Relaxed structures from a DFT study of the aqueous cleavage of the Si-Ge bond of SiH2F-GeH3 (a cluster model of SiGe) by F⁻; 3 further explicit waters

They can include metastable forms and fragments. Learned potentials proposed many of the starting structures.

The reactants' complex (2 F, 1 Ge, 11 H, 3 O and 1 Si atoms, charge -1, singlet), relaxed in B3LYP-D4 in a continuum of water:
18
pbc="F F F"
F -0.369 1.564 -1.152
Si 0.562 2.059 0.111
Ge 2.432 0.59 0.322
F -1.989 -1.877 -0.11
O -0.838 -1.138 2.096
O -3.066 0.327 -0.968
O 0.084 -1.994 -1.675
H -0.326 2.059 1.296
H 0.969 3.446 -0.215
H 3.348 1.113 1.444
H 3.222 0.551 -1
H 1.974 -0.838 0.675
H 0.102 -1.061 1.874
H -1.274 -1.428 1.246
H -2.292 0.887 -1.132
H -2.674 -0.528 -0.636
H -0.705 -1.955 -1.066
H 0.84 -1.778 -1.109

The products' complex (2 F, 1 Ge, 11 H, 3 O and 1 Si atoms, charge -1, singlet), relaxed in B3LYP-D4 in a continuum of water:
18
pbc="F F F"
F -0.089 1.454 -1.948
Si 1.163 1.696 -0.731
Ge 0.862 -2.091 1.206
F 2.407 1.946 0.476
O -1.989 -0.509 -2.137
O -2.334 -0.01 0.612
O 0.007 1.401 0.476
H 1.922 0.552 -1.296
H 1.343 3.088 -1.218
H 0.368 -1.951 -0.242
H 2.041 -1.134 1.449
H 1.323 -3.54 1.454
H -2.242 -0.469 -1.19
H -1.275 0.16 -2.185
H -0.282 -1.755 2.179
H -2.124 -0.787 1.153
H -1.486 0.498 0.574
H 0.382 1.451 1.367

An intermediate (2 F, 1 Ge, 11 H, 3 O and 1 Si atoms, charge -1, singlet), relaxed in B3LYP-D4 in a continuum of water:
18
pbc="F F F"
F 1.577 1.837 -0.934
Si 1.701 0.393 0.118
Ge 0.723 -0.997 -1.582
F 1.768 -1.049 1.216
O -1.177 2.284 -1.176
O -2.281 0.513 0.717
O -0.795 -1.476 1.979
H 0.879 1.086 1.141
H 3.18 0.519 0.176
H -0.748 -1.374 -1.278
H 0.72 -0.357 -2.993
H 1.475 -2.347 -1.716
H -1.521 1.655 -0.504
H -0.205 2.197 -1.125
H -1.729 -0.18 1.153
H -2.657 1.023 1.449
H -1.068 -2.332 1.615
H 0.157 -1.396 1.744

An intermediate (2 F, 1 Ge, 11 H, 3 O and 1 Si atoms, charge -1, singlet), relaxed in B3LYP-D4 in a continuum of water:
18
pbc="F F F"
F -1.006 -0.497 -1.644
Si 0.106 0.753 -1.028
Ge 1.829 2.286 0.015
F -0.7 1.984 -1.877
O 1.143 -0.861 0.07
O -2.631 -1.829 0.002
O -0.555 -2.106 1.755
H 1.07 0.345 -2.101
H -0.705 0.792 0.23
H 1.956 2.209 1.582
H 3.327 2.077 -0.421
H 1.675 3.84 -0.191
H 0.544 -1.335 0.712
H 1.478 -1.544 -0.531
H -3.346 -1.243 0.292
H -2.1 -1.292 -0.633
H -0.699 -1.562 2.544
H -1.385 -2.016 1.222

An intermediate (2 F, 1 Ge, 11 H, 3 O and 1 Si atoms, charge -1, singlet), relaxed in B3LYP-D4 in a continuum of water:
18
pbc="F F F"
F 0.69 1.959 0.193
Si 0.16 1.863 1.747
Ge -2.274 -0.608 -1.092
F 0.5 3.495 2.057
O -0.241 -0.018 1.435
O 1.814 -1.493 0.662
O 1.311 -1.309 -2.022
H 1.138 1.362 2.728
H -1.291 2.018 1.947
H -3.117 0.489 -1.89
H -1.385 -1.014 -2.371
H -3.33 -1.787 -1.312
H -0.938 -0.199 0.716
H 0.551 -0.59 1.189
H 2.657 -1.057 0.86
H 1.709 -1.424 -0.321
H 1.703 -0.519 -2.427
H 0.345 -1.169 -2.097

A reactant or product on its own (2 F, 2 H and 1 Si atoms, singlet), relaxed in B3LYP-D4 in a continuum of water:
5
pbc="F F F"
F -1.244 -0.933 -0.143
Si 0.039 0.036 -0.063
F 0.4 0.158 1.502
H 1.159 -0.624 -0.744
H -0.354 1.363 -0.552
